Relaxed structures: Pm-3m LuPd(100) on F-43m BN(110)

5 cells of LuPd(100) on 6 of BN(110), with [02-1] along [001]; the film is strained by +0.9% and −4.9% in the plane and +2.7% along its normal. The learned potential PET-MAD placed the film on the substrate, for up to three pairs of terminations. DFT then relaxed up to 6 Å on each side of the interface, with the rest of the substrate held and the rest of the film rigid, and the same atoms of each slab alone.

The strained slab of Pm-3m LuPd(100) alone (20 Lu and 20 Pd atoms), relaxed in r2SCAN+rVV10:
40
Lattice="0 7.2211 0 -7.6592 0 0 0 0 25.6" pbc="T T F"
Lu -6.271 0.623 6.909
Lu -3.207 2.067 6.909
Lu -0.143 3.512 6.909
Lu -4.739 4.956 6.909
Lu -1.675 6.4 6.909
Pd -0.909 1.345 8.438
Pd -5.505 2.79 8.438
Pd -2.441 4.234 8.438
Pd -7.037 5.678 8.438
Pd -3.973 7.122 8.438
Lu -6.271 0.623 10.292
Lu -3.208 2.068 10.292
Lu -0.144 3.512 10.292
Lu -4.739 4.956 10.292
Lu -1.676 6.4 10.292
Pd -0.91 1.346 11.978
Pd -5.506 2.79 11.978
Pd -2.442 4.234 11.978
Pd -7.038 5.678 11.978
Pd -3.974 7.123 11.978
Lu -6.272 0.624 13.721
Lu -3.208 2.068 13.721
Lu -0.144 3.512 13.721
Lu -4.74 4.956 13.721
Lu -1.676 6.401 13.721
Pd -0.91 1.342 15.431
Pd -5.505 2.786 15.431
Pd -2.442 4.231 15.431
Pd -7.037 5.675 15.431
Pd -3.973 7.119 15.431
Lu -6.271 0.618 17.25
Lu -3.207 2.063 17.25
Lu -0.143 3.507 17.25
Lu -4.739 4.951 17.25
Lu -1.675 6.395 17.25
Pd -0.909 1.341 18.767
Pd -5.505 2.785 18.767
Pd -2.441 4.229 18.767
Pd -7.037 5.674 18.767
Pd -3.973 7.118 18.767

The interface (66 B, 20 Lu, 66 N and 20 Pd atoms), relaxed in r2SCAN+rVV10:
172
Lattice="0 7.2211 0 -7.6592 0 0 0 0 40.32" pbc="T T F"
N -6.383 2.765 6.784
N -3.83 2.765 6.784
N -1.277 2.765 6.784
N -6.383 6.375 6.784
N -3.83 6.375 6.784
N -1.277 6.375 6.784
B -5.107 3.421 7.003
B -2.554 3.421 7.003
B -0.001 3.421 7.003
B -5.107 7.031 7.003
B -2.554 7.031 7.003
B -0.001 7.031 7.003
N -5.106 0.923 8.024
N -2.553 0.923 8.024
N 0 0.923 8.024
B -6.383 1.801 8.007
B -3.83 1.801 8.007
B -1.277 1.801 8.007
N -5.106 4.534 8.024
N -2.553 4.534 8.024
N 0 4.534 8.024
B -6.383 5.412 8.007
B -3.83 5.412 8.007
B -1.277 5.412 8.007
N -6.383 2.706 9.332
N -3.83 2.706 9.332
N -1.277 2.706 9.332
B -5.106 3.607 9.348
B -2.553 3.607 9.348
B 0 3.607 9.348
N -6.383 6.317 9.332
N -3.83 6.317 9.332
N -1.277 6.317 9.332
B -5.106 7.217 9.348
B -2.553 7.217 9.348
B 0 7.217 9.348
N -5.106 0.903 10.6
N -2.553 0.903 10.6
N 0 0.903 10.6
B -6.383 1.805 10.6
B -3.83 1.805 10.6
B -1.276 1.805 10.6
N -5.106 4.513 10.6
N -2.553 4.513 10.6
N 0 4.513 10.6
B -6.383 5.416 10.6
B -3.83 5.416 10.6
B -1.276 5.416 10.6
B -5.106 0 11.876
B -2.553 0 11.876
B 0 0 11.876
N -6.383 2.708 11.876
N -3.83 2.708 11.876
N -1.276 2.708 11.876
B -5.106 3.611 11.876
B -2.553 3.611 11.876
B 0 3.611 11.876
N -6.383 6.319 11.876
N -3.83 6.319 11.876
N -1.276 6.319 11.876
N -5.106 0.903 13.153
N -2.553 0.903 13.153
N 0 0.903 13.153
B -6.383 1.805 13.153
B -3.83 1.805 13.153
B -1.276 1.805 13.153
N -5.106 4.513 13.153
N -2.553 4.513 13.153
N 0 4.513 13.153
B -6.383 5.416 13.153
B -3.83 5.416 13.153
B -1.276 5.416 13.153
B -5.106 0 14.43
B -2.553 0 14.43
B 0 0 14.43
N -6.383 2.708 14.43
N -3.83 2.708 14.43
N -1.276 2.708 14.43
B -5.106 3.611 14.43
B -2.553 3.611 14.43
B 0 3.611 14.43
N -6.383 6.319 14.43
N -3.83 6.319 14.43
N -1.276 6.319 14.43
N -5.106 0.903 15.706
N -2.553 0.903 15.706
N 0 0.903 15.706
B -6.383 1.805 15.706
B -3.83 1.805 15.706
B -1.276 1.805 15.706
N -5.106 4.513 15.706
N -2.553 4.513 15.706
N 0 4.513 15.706
B -6.383 5.416 15.706
B -3.83 5.416 15.706
B -1.276 5.416 15.706
B -5.107 -0.001 16.989
N -6.381 2.704 16.98
N -3.83 2.704 16.975
N -1.277 2.704 16.979
B -7.658 3.601 16.97
B -5.104 3.604 16.968
B -2.556 3.603 16.976
N -6.383 6.316 16.975
N -3.829 6.32 16.974
N -1.277 6.317 16.975
B -7.656 7.212 16.962
B -2.555 7.215 16.965
N -5.104 0.91 18.289
N -2.553 0.916 18.281
N 0 0.925 18.281
B -6.373 1.782 18.293
B -3.84 1.793 18.298
B -1.284 1.805 18.292
N -5.102 4.537 18.275
N -2.553 4.525 18.269
N -0.008 4.526 18.276
B -6.381 5.412 18.297
B -3.822 5.414 18.277
B -1.281 5.394 18.276
B -5.095 3.468 19.343
B -7.637 7.053 19.307
B -2.549 7.058 19.332
B -2.584 3.506 19.429
B -0.013 3.473 19.356
N -3.845 2.749 19.502
N -6.388 2.778 19.488
N -1.294 2.755 19.524
N -3.797 6.335 19.515
N -6.392 6.351 19.501
N -1.263 6.372 19.494
B -5.104 7.115 19.499
Pd -3.478 4.847 21.346
Pd -5.135 0.426 21.645
Pd -1.803 1.793 21.561
Pd -6.629 3.102 21.628
Pd -0.654 6.11 21.636
Lu -4.227 2.596 22.922
Lu -5.893 5.398 22.959
Lu -1.276 3.954 23.072
Lu -2.84 6.867 23.07
Lu -7.4 1.044 23.161
Pd -2.071 1.804 24.733
Pd -6.556 3.257 24.678
Pd -3.617 4.704 24.744
Pd -0.516 6.098 24.722
Pd -5.085 0.373 24.795
Lu -7.398 1.084 26.465
Lu -4.334 2.528 26.465
Lu -1.27 3.972 26.465
Lu -5.866 5.416 26.465
Lu -2.802 6.861 26.465
Pd -5.1 0.362 28.208
Pd -2.036 1.806 28.208
Pd -6.632 3.25 28.208
Pd -3.568 4.694 28.208
Pd -0.504 6.139 28.208
Lu -7.396 1.085 29.922
Lu -4.332 2.529 29.922
Lu -1.268 3.973 29.922
Lu -5.864 5.417 29.922
Lu -2.8 6.862 29.922
Pd -5.098 0.359 31.723
Pd -2.034 1.804 31.723
Pd -6.63 3.248 31.723
Pd -3.566 4.692 31.723
Pd -0.502 6.136 31.723
Lu -7.393 1.081 33.341
Lu -4.329 2.525 33.341
Lu -1.266 3.969 33.341
Lu -5.861 5.414 33.341
Lu -2.798 6.858 33.341

The strained slab of Pm-3m LuPd(100) alone (20 Lu and 20 Pd atoms), relaxed in r2SCAN+rVV10:
40
Lattice="0 7.2211 0 -7.6592 0 0 0 0 25.6" pbc="T T F"
Pd -5.256 0.385 6.953
Pd -2.192 1.829 6.953
Pd -6.788 3.273 6.953
Pd -3.724 4.718 6.953
Pd -0.66 6.162 6.953
Lu -7.553 1.107 8.399
Lu -4.49 2.551 8.399
Lu -1.426 3.996 8.399
Lu -6.022 5.44 8.399
Lu -2.958 6.884 8.399
Pd -5.256 0.385 10.175
Pd -2.192 1.83 10.175
Pd -6.788 3.274 10.175
Pd -3.724 4.718 10.175
Pd -0.66 6.162 10.175
Lu -7.554 1.108 11.884
Lu -4.49 2.553 11.884
Lu -1.427 3.997 11.884
Lu -6.022 5.441 11.884
Lu -2.958 6.885 11.884
Pd -5.256 0.386 13.627
Pd -2.192 1.83 13.627
Pd -6.788 3.275 13.627
Pd -3.724 4.719 13.627
Pd -0.661 6.163 13.627
Lu -7.552 1.109 15.341
Lu -4.488 2.553 15.341
Lu -1.425 3.998 15.341
Lu -6.02 5.442 15.341
Lu -2.956 6.886 15.341
Pd -5.254 0.384 17.142
Pd -2.191 1.828 17.142
Pd -6.786 3.272 17.142
Pd -3.722 4.717 17.142
Pd -0.659 6.161 17.142
Lu -7.549 1.105 18.76
Lu -4.486 2.55 18.76
Lu -1.422 3.994 18.76
Lu -6.018 5.438 18.76
Lu -2.954 6.882 18.76
